Relaxed crystal structures

Bi3W2SbO12 (P1), relaxed in r2SCAN:
{"group": "P1", "cell": {"a": 5.466, "b": 5.514, "c": 8.752, "alpha": 108.64, "beta": 89.99, "gamma": 90.58}, "sites": [["Bi", "1a", 0, 0, 0], ["Bi", "1a", 0.0536, 0.3608, 0.6887], ["Bi", "1a", 0.5027, 0.8547, 0.6869], ["W", "1a", 0.0215, 0.7261, 0.3414], ["W", "1a", 0.5266, 0.2282, 0.34], ["Sb", "1a", 0.5604, 0.4882, 0.9894], ["O", "1a", 0.1015, 0.9047, 0.556], ["O", "1a", 0.2456, 0.7313, 0.8326], ["O", "1a", 0.2402, 0.4771, 0.3058], ["O", "1a", 0.2977, 0.9818, 0.3031], ["O", "1a", 0.3091, 0.2354, 0.839], ["O", "1a", 0.4478, 0.402, 0.5556], ["O", "1a", 0.5907, 0.2005, 0.1239], ["O", "1a", 0.7489, 0.7153, 0.8455], ["O", "1a", 0.789, 0.0612, 0.3757], ["O", "1a", 0.753, 0.5637, 0.3808], ["O", "1a", 0.7968, 0.2287, 0.8515], ["O", "1a", 0.9534, 0.6885, 0.1253]]}

W2SbAs3O12 (Pm), relaxed in r2SCAN:
{"group": "Pm", "cell": {"a": 5.881, "b": 5.354, "c": 8.343, "beta": 110.29}, "sites": [["W", "1a", 0, 0, 0], ["W", "1b", 0.4942, 0.5, 0.9977], ["Sb", "1a", 0.4572, 0, 0.6429], ["As", "1a", 0.8419, 0, 0.3643], ["As", "1b", 0.3503, 0.5, 0.3591], ["As", "1b", 0.977, 0.5, 0.6301], ["O", "1a", 0.0346, 0, 0.235], ["O", "1a", 0.8259, 0, 0.768], ["O", "1b", 0.3014, 0.5, 0.76], ["O", "1b", 0.5548, 0.5, 0.233], ["O", "2c", 0.0233, 0.2484, 0.4984], ["O", "2c", 0.198, 0.2507, 0.0046], ["O", "2c", 0.5188, 0.2567, 0.4921], ["O", "2c", 0.6877, 0.2499, 0.9922]]}

Bi3W2AsO12 (P1), relaxed in r2SCAN:
{"group": "P1", "cell": {"a": 5.464, "b": 5.618, "c": 8.625, "alpha": 108.99, "beta": 90.26, "gamma": 89.92}, "sites": [["Bi", "1a", 0, 0, 0], ["Bi", "1a", 0.0288, 0.3965, 0.7033], ["Bi", "1a", 0.4989, 0.8553, 0.6823], ["W", "1a", 0.0072, 0.7432, 0.3391], ["W", "1a", 0.5122, 0.2495, 0.3399], ["As", "1a", 0.5262, 0.4309, 0.9868], ["O", "1a", 0.0657, 0.9262, 0.5556], ["O", "1a", 0.2534, 0.742, 0.8366], ["O", "1a", 0.2303, 0.5005, 0.3154], ["O", "1a", 0.2933, 1.0062, 0.3104], ["O", "1a", 0.2832, 0.2484, 0.8563], ["O", "1a", 0.4599, 0.4165, 0.5595], ["O", "1a", 0.5482, 0.2127, 0.1075], ["O", "1a", 0.7732, 0.7407, 0.8222], ["O", "1a", 0.7839, 0.0812, 0.3553], ["O", "1a", 0.7359, 0.5794, 0.3666], ["O", "1a", 0.7571, 0.2512, 0.8495], ["O", "1a", 0.972, 0.7053, 0.1182]]}

Bi3Mo2AsO12 (P1), relaxed in r2SCAN:
{"group": "P1", "cell": {"a": 5.517, "b": 5.704, "c": 8.525, "alpha": 109.83, "beta": 90.29, "gamma": 89.97}, "sites": [["Bi", "1a", 0, 0, 0], ["Bi", "1a", 0.0337, 0.3941, 0.7032], ["Bi", "1a", 0.4993, 0.848, 0.6799], ["Mo", "1a", 0.0054, 0.7289, 0.3378], ["Mo", "1a", 0.5154, 0.2387, 0.3385], ["As", "1a", 0.5294, 0.4273, 0.9872], ["O", "1a", 0.077, 0.9242, 0.5502], ["O", "1a", 0.2545, 0.7416, 0.838], ["O", "1a", 0.2145, 0.4844, 0.3072], ["O", "1a", 0.3114, 0.994, 0.3034], ["O", "1a", 0.2842, 0.2485, 0.8575], ["O", "1a", 0.4492, 0.4174, 0.557], ["O", "1a", 0.5549, 0.212, 0.1062], ["O", "1a", 0.7777, 0.7386, 0.8177], ["O", "1a", 0.7908, 0.0997, 0.3614], ["O", "1a", 0.7295, 0.593, 0.3724], ["O", "1a", 0.7578, 0.2496, 0.8465], ["O", "1a", 0.9661, 0.7117, 0.12]]}

Bi3Mo2SbO12 (P1), relaxed in r2SCAN:
{"group": "P1", "cell": {"a": 5.534, "b": 5.603, "c": 8.61, "alpha": 109.34, "beta": 90.02, "gamma": 90.35}, "sites": [["Bi", "1a", 0, 0, 0], ["Bi", "1a", 0.0479, 0.369, 0.6938], ["Bi", "1a", 0.5036, 0.8523, 0.687], ["Mo", "1a", 0.0162, 0.7214, 0.3431], ["Mo", "1a", 0.5268, 0.2255, 0.3422], ["Sb", "1a", 0.5499, 0.4777, 0.9959], ["O", "1a", 0.0948, 0.9129, 0.5558], ["O", "1a", 0.2513, 0.7347, 0.8374], ["O", "1a", 0.2221, 0.4721, 0.3078], ["O", "1a", 0.3166, 0.9786, 0.3055], ["O", "1a", 0.298, 0.2397, 0.8476], ["O", "1a", 0.451, 0.409, 0.5574], ["O", "1a", 0.5793, 0.2096, 0.1215], ["O", "1a", 0.7608, 0.7235, 0.8368], ["O", "1a", 0.7974, 0.0847, 0.3742], ["O", "1a", 0.7422, 0.5849, 0.3812], ["O", "1a", 0.7873, 0.2357, 0.8486], ["O", "1a", 0.9628, 0.7002, 0.1265]]}

Mo2SbAs3O12 (Pm), relaxed in r2SCAN:
{"group": "Pm", "cell": {"a": 6.062, "b": 5.39, "c": 8.269, "beta": 111.16}, "sites": [["Mo", "1a", 0, 0, 0], ["Mo", "1b", 0.4914, 0.5, 0.9971], ["Sb", "1a", 0.4538, 0, 0.6437], ["As", "1a", 0.8376, 0, 0.3636], ["As", "1b", 0.3451, 0.5, 0.359], ["As", "1b", 0.9733, 0.5, 0.63], ["O", "1a", 0.0238, 0, 0.2343], ["O", "1a", 0.8136, 0, 0.7687], ["O", "1b", 0.2901, 0.5, 0.7591], ["O", "1b", 0.5421, 0.5, 0.2328], ["O", "2c", 0.0148, 0.2483, 0.4978], ["O", "2c", 0.1838, 0.2491, 0.0043], ["O", "2c", 0.5105, 0.257, 0.4927], ["O", "2c", 0.6704, 0.2515, 0.9912]]}
